Hf2FeAl (P4/mmm)

This crystal was derived from Sc2FeIn (P4/mmm; itself a constructed crystal) by replacing Sc by Hf, then replacing In by Al.

Structure relaxed by PBEsol in the program VASP. Relaxed separately: the machine-learned potential PET-OMat-S.

Computing times, on virtual CPUs of a shared Intel Xeon server
Method | k-points | One run
PBEsol (VASP) | 13×13×5 | not given
PET-OMat-S | n/a | under 1 s on 1 CPU
PBEsol+DMFT (w2dynamics) | 16×16×8 | 5.7 min on 8 CPUs
One run is the wall time to compute the 4-atom cell from scratch, at fixed geometry with those k-points, plus any analysis of its bands, orbitals and charges, which differs between methods. DMFT's k-points and times are for primitive cells, which can have fewer atoms, and one run covers its bands and all the iterations of its loop.

The anisotropy is the energy with the spins across an axis, as a mean over such directions, less that with them along it. Here that axis is the crystal's main axis of symmetry. It is the spin-orbit part alone, with no dipolar or shape energy, for a perfectly ordered crystal at 0 K, from the magnetic force theorem on a finer k-mesh than the one listed (in the first method, 20×20×10). In tests on 17 metals, PBEsol gave the measured sign for 16, but came within a factor of two for only 10. Bulk Hf2FeAl was computed with parallel spins. At its relaxed geometry under PBEsol, the lower of two antiparallel starts ends within 15 meV per magnetic atom, so the true order is left open.

data_Hf2FeAl
_symmetry_space_group_name_H-M 'P4/mmm'
_symmetry_Int_Tables_number 123
_cell_length_a 3.178
_cell_length_b 3.178
_cell_length_c 6.631
_cell_angle_alpha 90
_cell_angle_beta 90
_cell_angle_gamma 90
loop_
_atom_site_label
_atom_site_fract_x
_atom_site_fract_y
_atom_site_fract_z
Hf1 0 0 0.2251
Fe1 0.5 0.5 0
Al1 0.5 0.5 0.5

At 0 K, PBEsol finds no imaginary vibration at the zone centre.

Property | PBEsol | PET-OMat-S
Formation energy (eV/atom) | −0.312 | −0.301
Spin moment per atom (μB) | 0.22 | n/a
Volume per atom (Å³) | 16.74 | 17.33
Magnetocrystalline anisotropy (positive for an easy axis), in meV/atom | −0.031 | n/a

It has no band gap in PBEsol, and the states at the Fermi level are mainly Hf d and Fe d. rSCAN in the program VASP has no result, as it relaxes the parent to another structure. mBEEF in the program VASP has no result, as it relaxes the parent to another structure. Dynamical mean-field theory (PBEsol+DMFT in w2dynamics; U = 6.6 eV and J = 0.82 eV on Fe d) describes the paramagnet at 600 K. Such results depend on U and J. The paramagnet is a metal whose quasiparticles are damped, so its mass enhancement is rough. It has a mass enhancement of 2.0 and unscreened d moments of up to 0.9 μB.